Relaxed surfaces of Ba3CdGa (Cmcm)

Miller indices refer to the conventional cell with roughly a = 4.3 Å, b = 44.4 Å, c = 4.3 Å. A slab's termination, or an adsorbate's site, needn't be the most stable one. Unless it was free, the lattice is the bulk crystal's, which may come from another functional.

A (010) slab (6 Ba, 2 Cd and 2 Ga atoms, net moment 0.1 μB), relaxed in r2SCAN+rVV10 with the first 4 atoms held:
10
Lattice="4.2518 0 0 0 4.3441 0 0 0 35.2711" pbc="T T F"
Ba 2.126 3.258 15.467
Cd 0 1.086 17.455
Ba 2.126 3.258 19.389
Ba 0 1.086 22.986
Ba 0 1.086 7.848
Cd 2.126 3.258 9.753
Ba 0 1.086 11.797
Ga 2.126 3.258 24.54
Ga 2.126 1.086 25.828
Ba 0 3.258 27.313

A (1 13 0) slab (24 Ba, 8 Cd and 8 Ga atoms, net moment 0.9 μB), relaxed in r2SCAN+rVV10 with the first 18 atoms held:
40
Lattice="4.3441 0 0 0 35.9985 0 0 0 28.1936" pbc="T T F"
Ba 1.086 1.937 11.833
Cd 3.258 4.843 11.997
Ba 1.086 7.715 12.12
Ba 3.258 24.927 12.835
Cd 1.086 27.798 12.958
Ba 3.258 30.704 13.122
Ga 1.086 14.279 13.349
Ba 3.258 11.652 13.519
Ba 1.086 17.726 14.161
Ga 3.258 15.098 14.331
Ba 1.086 34.672 14.558
Cd 3.258 1.579 14.722
Ba 1.086 4.451 14.845
Ba 3.258 21.662 15.56
Cd 1.086 24.534 15.682
Ba 3.258 27.44 15.847
Ga 1.086 11.015 16.074
Ba 3.258 8.387 16.243
Ba 3.258 18.277 7.732
Ba 1.086 23.6 8.816
Ga 1.086 20.265 8.932
Ga 3.258 21.293 9.771
Ba 3.258 28.118 10.055
Ga 1.086 17.88 10.212
Ba 3.258 33.831 10.392
Cd 1.086 30.998 10.497
Ba 3.258 15.321 10.903
Ga 3.258 18.85 11.211
Ba 1.086 21.106 12.199
Ga 3.258 11.811 16.894
Ba 1.086 14.382 16.918
Ba 1.086 31.427 16.942
Cd 3.258 34.273 17.516
Ba 1.086 1.151 17.627
Cd 1.086 21.309 18.155
Ba 3.258 18.582 18.39
Ba 3.258 24.132 18.647
Cd 3.258 30.985 19.537
Ba 1.086 28.287 19.923
Ba 1.086 33.651 20.256

A (1 13 0) slab (36 Ba, 12 Cd and 12 Ga atoms, net moment 1.6 μB), relaxed in r2SCAN+rVV10 with the first 18 atoms held:
60
Lattice="4.3441 0 0 0 35.9985 0 0 0 33.6426" pbc="T T F"
Ba 1.086 34.672 14.558
Cd 3.258 1.579 14.722
Ba 1.086 4.451 14.845
Ba 3.258 21.662 15.56
Cd 1.086 24.534 15.682
Ba 3.258 27.44 15.847
Ga 1.086 11.015 16.074
Ba 3.258 8.387 16.243
Ba 1.086 14.462 16.885
Ga 3.258 11.834 17.055
Ba 1.086 31.408 17.282
Cd 3.258 34.314 17.446
Ba 1.086 1.187 17.569
Ba 3.258 18.398 18.284
Cd 1.086 21.27 18.407
Ba 3.258 24.176 18.571
Ga 1.086 7.751 18.798
Ba 3.258 5.123 18.968
Ba 3.258 18.295 7.561
Ba 1.086 23.67 8.725
Ga 1.086 20.294 8.759
Ga 3.258 21.33 9.582
Ga 1.086 17.921 10.054
Ba 3.258 28.337 10.053
Ba 3.258 33.784 10.396
Ba 3.258 15.353 10.791
Cd 1.086 31.06 10.777
Ga 3.258 18.939 11.026
Ba 1.086 1.953 11.778
Ba 1.086 7.586 11.971
Ba 1.086 21.228 12.035
Cd 3.258 4.823 12.239
Ba 3.258 25.054 12.724
Cd 1.086 27.963 12.909
Ga 1.086 14.417 13.287
Ba 3.258 30.715 13.381
Ba 3.258 11.766 13.532
Ba 1.086 17.784 13.818
Ga 3.258 15.23 14.305
Ba 1.086 11.075 19.639
Ga 3.258 8.425 19.889
Ba 1.086 28.179 19.965
Cd 3.258 31.051 20.201
Ba 1.086 33.9 20.28
Ba 3.258 15.093 20.709
Cd 1.086 17.898 21.14
Ba 3.258 20.858 21.37
Ga 1.086 4.165 21.603
Ba 3.258 1.71 21.93
Ga 3.258 5.121 22.277
Ba 1.086 7.663 22.404
Ba 1.086 24.89 22.365
Cd 3.258 27.755 22.897
Ba 1.086 30.623 23.081
Cd 1.086 14.677 23.296
Ba 3.258 12.025 23.792
Ba 3.258 17.439 24.013
Cd 3.258 24.377 24.949
Ba 1.086 21.696 25.403
Ba 1.086 27.074 25.647

A (170) slab (18 Ba, 6 Cd and 6 Ga atoms, net moment 0.8 μB), relaxed in r2SCAN+rVV10 with the first 13 atoms held:
30
Lattice="4.3441 0 0 0 27.4511 0 0 0 26.4305" pbc="T T F"
Ga 3.258 8.604 11.385
Ba 1.086 0.898 11.473
Ba 3.258 5.072 11.636
Cd 3.258 25.571 12.211
Ba 3.258 18.533 12.73
Ba 1.086 22.748 12.919
Cd 1.086 15.71 13.439
Ba 1.086 8.757 14.013
Ba 3.258 12.932 14.176
Ga 1.086 5.225 14.264
Ga 3.258 6.299 14.958
Ba 1.086 26.044 15.046
Ba 3.258 2.767 15.209
Ba 1.086 3.064 7.836
Ba 3.258 7.17 8.136
Cd 3.258 0.461 8.877
Ba 3.258 20.761 9.147
Ba 1.086 25.043 9.305
Cd 1.086 18.146 10.109
Ba 1.086 10.987 10.424
Ba 3.258 15.287 10.54
Ga 1.086 7.606 10.566
Cd 3.258 23.221 15.527
Ba 3.258 16.433 16.351
Ba 1.086 20.625 16.531
Cd 1.086 13.749 16.666
Ga 1.086 4.312 16.98
Ga 3.258 5.312 17.5
Ba 1.086 7.703 17.57
Ba 3.258 11.718 18.315

A (1 15 0) slab (30 Ba, 10 Cd and 10 Ga atoms, net moment 1.3 μB), relaxed in r2SCAN+rVV10:
50
Lattice="4.3441 0 0 0 39.3571 0 0 0 26.8291" pbc="T T F"
Ba 3.258 22.727 8.069
Ga 1.086 25.227 8.094
Ba 3.258 36.467 8.13
Ba 1.086 10.067 8.449
Ba 1.086 15.151 8.453
Ba 1.086 28.668 8.574
Ga 3.258 26.209 8.821
Ba 3.258 2.513 8.902
Cd 1.086 39.123 8.983
Cd 3.258 12.682 9.333
Ba 3.258 19.137 10.377
Ba 3.258 32.791 10.409
Ga 1.086 21.717 10.56
Ba 1.086 6.441 10.767
Cd 1.086 35.674 10.849
Cd 3.258 9.291 11.252
Ba 1.086 25.056 11.308
Ba 3.258 38.456 11.521
Ga 3.258 22.234 11.779
Ba 1.086 12.069 11.859
Ba 3.258 15.916 12.598
Ba 3.258 29.236 12.69
Ba 1.086 2.964 13.067
Ga 1.086 18.375 13.054
Cd 1.086 32.066 13.231
Cd 3.258 5.829 13.599
Ga 3.258 19.519 13.775
Ba 3.258 34.93 13.762
Ba 1.086 8.659 14.139
Ba 1.086 21.978 14.232
Ga 1.086 15.66 15.05
Ba 3.258 25.825 14.97
Ba 1.086 38.795 15.308
Ba 3.258 12.838 15.521
Cd 1.086 28.603 15.577
Cd 3.258 2.22 15.98
Ba 3.258 31.453 16.062
Ga 3.258 16.178 16.269
Ba 1.086 5.103 16.42
Ba 1.086 18.757 16.452
Cd 1.086 25.213 17.496
Cd 3.258 38.128 17.847
Ba 1.086 35.381 17.927
Ga 1.086 11.685 18.008
Ba 3.258 9.227 18.255
Ba 3.258 22.743 18.376
Ba 3.258 27.827 18.38
Ba 1.086 1.427 18.699
Ga 3.258 12.668 18.735
Ba 1.086 15.168 18.76

A (1 11 0) slab (24 Ba, 8 Cd and 8 Ga atoms, net moment 1.5 μB), relaxed in r2SCAN+rVV10 with the first 15 atoms held:
40
Lattice="4.3441 0 0 0 32.8476 0 0 0 27.2565" pbc="T T F"
Ba 1.086 16.674 11.409
Ga 3.258 14.07 11.796
Ba 3.258 26.495 12.283
Cd 1.086 23.585 12.361
Ba 3.258 20.714 12.477
Ba 1.086 3.502 13.191
Cd 3.258 0.63 13.307
Ba 1.086 30.568 13.385
Ga 1.086 10.145 13.872
Ba 3.258 7.541 14.259
Ba 1.086 13.648 14.395
Ga 3.258 11.043 14.782
Cd 1.086 20.558 15.346
Ba 3.258 23.468 15.269
Ba 3.258 17.687 15.462
Ga 1.086 16.398 8.11
Ba 3.258 13.91 8.249
Ba 1.086 19.818 8.181
Ga 3.258 17.408 8.759
Ba 3.258 29.458 9.278
Ba 3.258 23.831 9.44
Cd 1.086 26.706 9.674
Ba 1.086 6.424 10.092
Ba 1.086 0.769 10.375
Cd 3.258 3.683 10.566
Ga 1.086 13.279 10.78
Ba 3.258 10.649 11.281
Ba 1.086 27.494 16.048
Ba 1.086 0.388 16.194
Cd 3.258 30.325 16.35
Ga 1.086 6.781 16.955
Ba 1.086 10.341 17.394
Ba 3.258 4.335 17.491
Ga 3.258 7.755 17.595
Cd 1.086 17.487 18.107
Ba 3.258 20.397 18.336
Ba 3.258 14.768 18.563
Cd 3.258 27.314 18.668
Ba 1.086 30.048 19.133
Ba 1.086 24.625 19.253

A (1 23 0) slab (36 Ba, 12 Cd and 12 Ga atoms, net moment 1.5 μB), relaxed in r2SCAN+rVV10 with the first 36 atoms held:
60
Lattice="4.3441 0 0 0 54.0637 0 0 0 30.7264" pbc="T T F"
Ga 3.258 25.268 12.313
Cd 1.086 41.749 12.371
Ba 3.258 18.291 12.473
Ba 1.086 27.853 12.811
Cd 3.258 4.395 12.914
Ga 1.086 20.877 12.971
Ba 3.258 35.155 13.342
Ba 3.258 44.52 13.262
Ba 1.086 7.143 13.756
Ba 1.086 51.843 13.836
Ga 3.258 21.422 14.127
Cd 1.086 37.903 14.185
Ba 3.258 14.446 14.287
Ba 1.086 24.008 14.625
Cd 3.258 0.55 14.728
Ga 1.086 17.031 14.785
Ba 3.258 40.674 15.076
Ba 3.258 31.31 15.157
Ba 1.086 3.298 15.57
Ba 1.086 47.997 15.651
Ga 3.258 17.577 15.941
Cd 1.086 34.058 15.999
Ba 3.258 10.6 16.101
Ba 1.086 20.162 16.439
Cd 3.258 50.768 16.542
Ga 1.086 13.186 16.599
Ba 3.258 36.829 16.89
Ba 3.258 27.465 16.971
Ba 1.086 53.516 17.384
Ba 1.086 44.152 17.465
Ga 3.258 13.731 17.756
Cd 1.086 30.213 17.813
Ba 3.258 6.755 17.916
Ba 1.086 16.317 18.253
Ga 1.086 9.341 18.413
Cd 3.258 46.923 18.356
Ba 3.258 46.971 8.043
Ba 3.258 26.378 8.957
Cd 1.086 49.377 9.391
Ga 1.086 28.789 9.619
Ba 3.258 52.066 9.589
Ba 3.258 42.933 9.7
Cd 1.086 45.677 10.55
Ga 3.258 29.507 10.567
Ba 3.258 22.259 10.746
Ba 1.086 31.964 10.86
Ga 1.086 24.847 11.083
Ba 3.258 38.996 11.516
Ba 3.258 48.281 11.773
Ba 1.086 1.59 11.971
Ba 3.258 32.98 18.766
Ba 1.086 40.408 18.978
Ba 1.086 49.653 19.191
Ga 3.258 9.928 19.407
Ba 1.086 12.354 20.014
Cd 3.258 43.009 20.182
Ba 1.086 45.755 21.037
Ba 1.086 36.62 21.075
Cd 3.258 39.327 21.373
Ba 1.086 41.762 22.701

A (150) slab (18 Ba, 6 Cd and 6 Ga atoms, net moment 0.4 μB), relaxed in r2SCAN+rVV10 with the first 10 atoms held:
30
Lattice="4.3441 0 0 0 25.3988 0 0 0 26.639" pbc="T T F"
Ga 1.086 2.088 11.762
Ba 1.086 17.468 11.826
Ba 3.258 13.269 12.232
Ga 3.258 3.25 12.297
Ba 3.258 25.187 13.042
Cd 1.086 10.573 13.331
Ba 1.086 21.031 13.468
Ba 3.258 7.927 14.452
Cd 3.258 18.384 14.589
Ba 1.086 3.771 14.878
Ba 1.086 18.852 8.059
Ba 3.258 14.806 8.315
Ba 3.258 1.052 9.226
Ga 1.086 3.433 9.314
Ba 1.086 22.564 9.586
Ga 3.258 4.494 9.719
Cd 1.086 12.426 9.727
Ba 3.258 9.741 10.448
Cd 3.258 20.035 10.66
Ba 1.086 5.842 11.687
Ba 1.086 15.553 15.351
Ga 1.086 0.203 15.775
Ba 3.258 11.538 16.22
Ga 3.258 1.346 16.332
Cd 1.086 8.725 16.946
Ba 3.258 23.318 16.853
Ba 1.086 18.943 17.39
Cd 3.258 16.021 17.973
Ba 3.258 6.264 18.317
Ba 1.086 2.151 18.661

A (130) slab (18 Ba, 6 Cd and 6 Ga atoms, net moment 1.1 μB), relaxed in r2SCAN+rVV10 with the first 10 atoms held:
30
Lattice="4.3441 0 0 0 23.933 0 0 0 26.7998" pbc="T T F"
Ga 1.086 23.883 11.998
Cd 1.086 8.577 12.178
Cd 3.258 16.489 12.159
Ga 3.258 1.183 12.339
Ba 3.258 21.82 13.633
Ba 3.258 6.146 13.711
Ba 1.086 14.006 13.679
Ba 1.086 17.787 14.724
Ba 1.086 2.113 14.802
Ba 3.258 9.927 14.756
Cd 3.258 17.865 8.36
Cd 1.086 10.628 8.454
Ga 1.086 0.699 9.333
Ba 3.258 7.762 9.428
Ba 1.086 15.065 9.443
Ga 3.258 1.791 9.605
Ba 3.258 22.257 9.584
Ba 1.086 18.789 10.835
Ba 3.258 11.3 11.02
Ba 1.086 3.68 11.067
Ga 1.086 22.698 16.219
Cd 1.086 7.409 16.311
Cd 3.258 15.309 16.267
Ga 3.258 23.919 16.608
Ba 1.086 12.777 17.686
Ba 3.258 4.913 17.776
Ba 3.258 20.687 17.75
Ba 3.258 8.87 18.718
Ba 1.086 16.694 18.681
Ba 1.086 1.035 18.843

A (1 11 0) slab (24 Ba, 8 Cd and 8 Ga atoms, net moment 2.7 μB), relaxed in r2SCAN+rVV10 with the first 14 atoms held:
40
Lattice="4.3441 0 0 0 32.8476 0 0 0 27.0285" pbc="T T F"
Ga 1.086 16.199 11.566
Ba 3.258 13.595 11.953
Ba 1.086 19.701 12.089
Ga 3.258 17.097 12.477
Cd 1.086 26.612 13.041
Ba 3.258 29.522 12.964
Ba 3.258 23.74 13.157
Ba 1.086 6.529 13.872
Cd 3.258 3.657 13.988
Ba 1.086 0.747 14.065
Ga 1.086 13.172 14.552
Ba 3.258 10.568 14.939
Ba 1.086 16.674 15.075
Ga 3.258 14.07 15.462
Ba 1.086 12.433 7.874
Ba 1.086 7.142 8.161
Cd 3.258 9.873 8.651
Ga 1.086 19.352 8.782
Ba 3.258 16.798 8.944
Ba 1.086 22.784 8.899
Ga 3.258 20.341 9.398
Ba 3.258 32.531 9.946
Ba 3.258 26.856 10.127
Cd 1.086 29.764 10.328
Ba 1.086 3.84 11.048
Cd 3.258 6.784 10.969
Ba 1.086 9.615 11.245
Ba 3.258 20.654 15.783
Ba 3.258 26.429 15.981
Cd 1.086 23.485 16.06
Cd 3.258 0.505 16.701
Ba 1.086 3.413 16.902
Ba 1.086 30.586 17.083
Ga 1.086 9.929 17.63
Ba 3.258 7.485 18.129
Ba 1.086 13.471 18.085
Ga 3.258 10.917 18.246
Cd 1.086 20.396 18.378
Ba 3.258 23.127 18.867
Ba 3.258 17.836 19.154

A (0 22 1) slab (36 Ba, 12 Cd and 12 Ga atoms, net moment 2.9 μB), relaxed in r2SCAN+rVV10 with the first 34 atoms held:
60
Lattice="4.2518 0 0 -2.1259 53.0614 0 0 0 30.8682" pbc="T T F"
Cd 2.126 11.561 12.475
Ga 0 30.845 12.498
Ga 0 28.333 12.705
Cd 2.126 47.617 12.728
Ba 2.126 25.701 13.16
Ba 0 8.74 13.321
Ba 0 44.82 13.526
Ba 0 18.27 13.566
Ba 2.126 1.288 13.77
Ba 2.126 37.388 13.932
Cd 2.126 15.473 14.363
Ga 0 34.757 14.386
Ga 0 32.245 14.594
Cd 2.126 51.529 14.617
Ba 2.126 29.614 15.048
Ba 0 12.652 15.21
Ba 0 48.732 15.414
Ba 0 22.182 15.454
Ba 2.126 5.2 15.659
Ba 2.126 41.3 15.82
Cd 2.126 19.385 16.252
Ga 0 38.669 16.275
Cd 0 2.38 16.505
Ga 0 36.157 16.482
Ba 2.126 33.526 16.937
Ba 0 16.565 17.098
Ba 0 26.094 17.343
Ba 0 52.644 17.303
Ba 2.126 9.112 17.547
Ba 2.126 45.212 17.709
Cd 2.126 23.297 18.14
Ga 0 42.581 18.163
Cd 0 6.292 18.394
Ga 0 40.069 18.371
Ba 0 6.436 8.017
Ba 2.126 25.447 8.324
Ga 0 22.874 8.751
Cd 2.126 3.898 9.263
Ba 0 1.144 9.621
Ba 0 10.427 9.771
Ba 2.126 29.445 10.21
Cd 2.126 7.648 10.568
Ga 0 26.827 10.633
Ga 0 24.303 10.907
Ba 2.126 21.624 10.964
Ba 0 4.979 11.708
Ba 0 14.365 11.676
Ba 0 50.477 11.825
Ba 2.126 33.445 12.102
Ba 2.126 37.495 18.781
Ba 0 20.446 19.044
Ba 2.126 3.504 19.185
Ba 2.126 12.884 19.154
Ga 0 44.204 20.117
Cd 0 10.213 20.297
Ba 2.126 41.567 20.653
Ba 2.126 7.435 21.09
Ba 2.126 16.716 21.265
Cd 0 13.969 21.594
Ba 2.126 11.431 22.844
